Relaxed structures: P6/mmm VB2(10-11) on P63/mmc Tm(10-11)

6 cells of VB2(10-11) on 3 of Tm(10-11), with [1-543] along [1-10-1]; the film is strained by −1.0% and −4.8% in the plane and +1.3% along its normal. The learned potential PET-MAD placed the film on the substrate, for up to three pairs of terminations. DFT then relaxed up to 6 Å on each side of the interface, with the rest of the substrate held and the rest of the film rigid, and the same atoms of each slab alone.

The interface (72 B, 30 Tm and 36 V atoms), relaxed in r2SCAN+rVV10:
138
Lattice="-5.3218 -6.2926 0 5.3218 -6.2926 0 0 0 38.4" pbc="T T F"
Tm 0.005 -11.572 7.123
Tm -1.769 -5.28 7.123
Tm 1.779 -5.28 7.123
Tm -3.549 -8.202 7.559
Tm -0.001 -8.202 7.559
Tm 3.547 -8.202 7.559
Tm -1.772 -10.097 9.78
Tm 1.776 -10.097 9.78
Tm 0.002 -3.804 9.78
Tm -1.776 -6.719 10.247
Tm 1.772 -6.719 10.247
Tm -0.002 -0.426 10.247
Tm 0 -8.595 12.621
Tm -1.774 -2.303 12.621
Tm 1.774 -2.303 12.621
Tm -3.548 -5.199 13.068
Tm 0 -5.199 13.068
Tm 3.548 -5.199 13.068
Tm -1.796 -7.05 15.281
Tm -0.041 -0.729 15.3
Tm 1.769 -7.078 15.372
Tm -1.752 -3.747 15.647
Tm -0.027 -9.939 15.675
Tm 1.771 -3.723 15.655
Tm -3.665 -5.458 17.98
Tm 3.368 -5.479 18.207
Tm -1.91 -8.317 18.314
Tm 0.033 -5.671 18.31
Tm 0.186 -2.158 18.339
Tm 2.296 -8.605 18.447
B 1.864 -6.479 20.169
B -3.459 -4.356 20.327
B -0.827 -3.344 20.276
B 1.862 -2.286 20.348
B -0.775 -7.504 20.358
B 4.555 -5.441 20.394
V 3.744 -7.492 20.825
V -4.239 -6.459 20.81
V -1.612 -5.399 20.805
V 1.101 -4.321 20.795
B 0.329 -10.631 20.921
V -1.57 -9.604 20.867
V 1.035 -8.536 20.876
B -2.329 -7.5 20.931
B 0.344 -6.414 20.905
B 2.985 -5.408 20.892
B -2.351 -3.277 20.927
B 0.311 -2.264 20.934
B -2.698 -6.5 22.348
B -0.039 -5.439 22.322
B 2.622 -4.422 22.342
B -0.041 -1.258 22.344
B -0.039 -9.66 22.377
B 2.617 -8.594 22.351
V -0.814 -7.536 22.699
V 1.848 -6.491 22.661
V 4.512 -5.45 22.709
V -3.467 -4.395 22.682
V -0.806 -3.34 22.675
V 1.862 -2.297 22.685
B -1.574 -9.65 23.031
B 1.087 -8.589 23.035
B 3.749 -7.54 23.024
B -4.231 -6.493 23.016
B -1.568 -5.438 23.007
B 1.09 -4.393 23.012
B -1.943 -8.602 24.335
B 0.718 -7.547 24.332
B 3.376 -6.504 24.331
B -4.602 -5.458 24.336
B -1.942 -4.406 24.327
B 0.717 -3.358 24.325
V -0.044 -9.661 24.685
V 2.617 -8.609 24.683
V -2.704 -6.508 24.676
V -0.046 -5.458 24.678
V 2.612 -4.415 24.681
V -0.046 -1.272 24.676
B -0.809 -7.559 25.009
B 1.852 -6.51 25.009
B 4.513 -5.461 25.009
B -3.47 -4.412 25.009
B -0.809 -3.364 25.009
B 1.852 -2.315 25.009
B -1.18 -10.716 26.321
B 1.481 -9.667 26.321
B -3.841 -7.569 26.321
B -1.18 -6.521 26.321
B 1.481 -5.472 26.321
B -1.18 -2.325 26.321
V -1.943 -8.619 26.658
V 0.718 -7.571 26.658
V 3.379 -6.522 26.658
V -4.604 -5.473 26.658
V -1.943 -4.424 26.658
V 0.718 -3.376 26.658
B -0.043 -9.675 26.988
B 2.618 -8.627 26.988
B -2.704 -6.529 26.988
B -0.043 -5.48 26.988
B 2.618 -4.431 26.988
B -0.043 -1.285 26.988
B -0.411 -8.643 28.301
B 2.25 -7.594 28.301
B 4.911 -6.545 28.301
B -3.072 -5.496 28.301
B -0.411 -4.448 28.301
B 2.25 -3.399 28.301
V -1.174 -10.742 28.601
V 1.487 -9.693 28.601
V -3.835 -7.595 28.601
V -1.174 -6.547 28.601
V 1.487 -5.498 28.601
V -1.174 -2.352 28.601
B -1.941 -8.633 28.977
B 0.72 -7.584 28.977
B 3.381 -6.535 28.977
B -4.602 -5.486 28.977
B -1.941 -4.438 28.977
B 0.72 -3.389 28.977
B 0.377 -10.818 30.473
V -0.379 -8.729 30.484
B -2.284 -7.672 30.473
V 2.282 -7.681 30.484
B 0.377 -6.623 30.473
V 4.943 -6.632 30.484
V -3.04 -5.583 30.484
B 3.038 -5.574 30.473
V -0.379 -4.534 30.484
B -2.284 -3.477 30.473
V 2.282 -3.486 30.484
B 0.377 -2.428 30.473
B -1.177 -10.747 30.957
B 1.484 -9.698 30.957
B -3.838 -7.6 30.957
B -1.177 -6.552 30.957
B 1.484 -5.503 30.957
B -1.177 -2.357 30.957

The strained slab of P6/mmm VB2(10-11) alone (72 B and 36 V atoms), relaxed in r2SCAN+rVV10:
108
Lattice="-5.3218 -6.2926 0 5.3218 -6.2926 0 0 0 24" pbc="T T F"
B -0.897 -7.516 6.712
B 1.763 -6.468 6.712
B 4.424 -5.419 6.712
B -3.558 -4.37 6.712
B -0.897 -3.321 6.712
B 1.764 -2.272 6.712
B 0.205 -10.577 7.139
B -2.456 -7.431 7.139
B 0.205 -6.382 7.139
B 2.866 -5.334 7.139
B -2.456 -3.236 7.139
B 0.205 -2.187 7.139
V -1.698 -9.532 7.162
V 0.963 -8.484 7.162
V 3.624 -7.435 7.162
V -4.359 -6.386 7.162
V -1.698 -5.337 7.162
V 0.963 -4.289 7.162
B -0.137 -9.632 8.662
B 2.524 -8.583 8.662
B -2.797 -6.485 8.662
B -0.137 -5.436 8.662
B 2.524 -4.388 8.662
B -0.137 -1.241 8.662
V -0.909 -7.518 9.027
V 1.752 -6.47 9.027
V 4.413 -5.421 9.027
V -3.57 -4.372 9.027
V -0.909 -3.323 9.027
V 1.752 -2.275 9.027
B -1.669 -9.618 9.354
B 0.992 -8.569 9.354
B 3.653 -7.52 9.354
B -4.33 -6.472 9.354
B -1.669 -5.423 9.354
B 0.992 -4.374 9.354
B 0.621 -11.726 10.661
B -2.039 -8.579 10.661
B 0.621 -7.531 10.661
B 3.282 -6.482 10.661
B -2.039 -4.384 10.661
B 0.622 -3.336 10.661
V -0.142 -9.629 11.012
V 2.518 -8.58 11.012
V -2.803 -6.483 11.012
V -0.142 -5.434 11.012
V 2.518 -4.385 11.012
V -0.142 -1.239 11.012
B -0.905 -7.535 11.339
B 1.756 -6.487 11.339
B 4.417 -5.438 11.339
B -3.566 -4.389 11.339
B -0.905 -3.34 11.339
B 1.756 -2.292 11.339
B -1.276 -10.692 12.652
B 1.385 -9.644 12.652
B -3.937 -7.546 12.652
B -1.276 -6.497 12.652
B 1.385 -5.449 12.652
B -1.276 -2.302 12.652
V 0.622 -11.742 12.989
V -2.039 -8.596 12.989
V 0.622 -7.548 12.989
V 3.283 -6.499 12.989
V -2.039 -4.401 12.989
V 0.622 -3.352 12.989
B -0.139 -9.652 13.319
B 2.522 -8.604 13.319
B -2.8 -6.506 13.319
B -0.139 -5.457 13.319
B 2.522 -4.408 13.319
B -0.139 -1.262 13.319
B -0.507 -8.62 14.632
B 2.154 -7.571 14.632
B 4.815 -6.522 14.632
B -3.168 -5.473 14.632
B -0.507 -4.425 14.632
B 2.154 -3.376 14.632
V -1.27 -10.718 14.932
V 1.391 -9.67 14.932
V -3.931 -7.572 14.932
V -1.27 -6.523 14.932
V 1.391 -5.475 14.932
V -1.27 -2.328 14.932
B 0.624 -11.756 15.308
B -2.037 -8.609 15.308
B 0.624 -7.561 15.308
B 3.284 -6.512 15.308
B -2.037 -4.414 15.308
B 0.624 -3.366 15.308
B 0.281 -10.795 16.803
V -0.475 -8.706 16.815
V 2.186 -7.658 16.815
B -2.38 -7.649 16.803
B 0.281 -6.6 16.803
V 4.847 -6.609 16.815
V -3.136 -5.56 16.815
B 2.942 -5.551 16.803
V -0.475 -4.511 16.815
B -2.38 -3.454 16.803
V 2.186 -3.462 16.815
B 0.281 -2.405 16.803
B -1.273 -10.724 17.288
B 1.388 -9.675 17.288
B -3.934 -7.577 17.288
B -1.273 -6.529 17.288
B 1.388 -5.48 17.288
B -1.273 -2.334 17.288
